Relaxed structures: Be4CdTe5

In Be4CdTe5, every Be atom was replaced by Mg or Hg. Each began in the structure of Be4CdTe5, and the atoms and the lattice relaxed within its symmetry.

Be4CdTe5 (I-4m2), relaxed in LDA (Quantum ESPRESSO):
{"group": "I-4m2", "cell": {"a": 4.019, "c": 29.13}, "sites": [["Be", "4e", 0, 0, 0.2033], ["Be", "4e", 0, 0, 0.3905], ["Cd", "2a", 0, 0, 0], ["Te", "2c", 0, 0.5, 0.25], ["Te", "4f", 0, 0.5, 0.0638], ["Te", "4f", 0, 0.5, 0.6565]]}

Be4CdTe5 (I-4m2), relaxed in TM (VASP):
{"group": "I-4m2", "cell": {"a": 4.047, "c": 29.505}, "sites": [["Be", "4e", 0, 0, 0.2035], ["Be", "4e", 0, 0, 0.39], ["Cd", "2a", 0, 0, 0], ["Te", "2c", 0, 0.5, 0.25], ["Te", "4f", 0, 0.5, 0.0644], ["Te", "4f", 0, 0.5, 0.6569]]}

Be4CdTe5 (I-4m2), relaxed in TPSS (VASP):
{"group": "I-4m2", "cell": {"a": 4.105, "c": 29.841}, "sites": [["Be", "4e", 0, 0, 0.2034], ["Be", "4e", 0, 0, 0.3902], ["Cd", "2a", 0, 0, 0], ["Te", "2c", 0, 0.5, 0.25], ["Te", "4f", 0, 0.5, 0.0641], ["Te", "4f", 0, 0.5, 0.6567]]}

Mg4CdTe5 (I-4m2), relaxed in PBEsol (VASP):
{"group": "I-4m2", "cell": {"a": 4.573, "c": 32.11}, "sites": [["Cd", "2a", 0, 0, 0], ["Mg", "4e", 0, 0, 0.2002], ["Mg", "4e", 0, 0, 0.3994], ["Te", "2c", 0, 0.5, 0.25], ["Te", "4f", 0, 0.5, 0.051], ["Te", "4f", 0, 0.5, 0.6504]]}

Mg4CdTe5 (I-4m2), relaxed in LDA (Quantum ESPRESSO):
{"group": "I-4m2", "cell": {"a": 4.52, "c": 31.71}, "sites": [["Cd", "2a", 0, 0, 0], ["Mg", "4e", 0, 0, 0.2002], ["Mg", "4e", 0, 0, 0.3995], ["Te", "2c", 0, 0.5, 0.25], ["Te", "4f", 0, 0.5, 0.0511], ["Te", "4f", 0, 0.5, 0.6503]]}

Mg4CdTe5 (I-4m2), relaxed in TM (VASP):
{"group": "I-4m2", "cell": {"a": 4.563, "c": 32.067}, "sites": [["Cd", "2a", 0, 0, 0], ["Mg", "4e", 0, 0, 0.2003], ["Mg", "4e", 0, 0, 0.3991], ["Te", "2c", 0, 0.5, 0.25], ["Te", "4f", 0, 0.5, 0.0516], ["Te", "4f", 0, 0.5, 0.6506]]}

Mg4CdTe5 (I-4m2), relaxed in TPSS (VASP):
{"group": "I-4m2", "cell": {"a": 4.622, "c": 32.505}, "sites": [["Cd", "2a", 0, 0, 0], ["Mg", "4e", 0, 0, 0.2004], ["Mg", "4e", 0, 0, 0.3989], ["Te", "2c", 0, 0.5, 0.25], ["Te", "4f", 0, 0.5, 0.0517], ["Te", "4f", 0, 0.5, 0.6507]]}

Hg4CdTe5 (I-4m2), relaxed in LDA (Quantum ESPRESSO):
{"group": "I-4m2", "cell": {"a": 4.577, "c": 31.947}, "sites": [["Cd", "2a", 0, 0, 0], ["Hg", "4e", 0, 0, 0.1999], ["Hg", "4e", 0, 0, 0.4003], ["Te", "2c", 0, 0.5, 0.25], ["Te", "4f", 0, 0.5, 0.0495], ["Te", "4f", 0, 0.5, 0.6498]]}
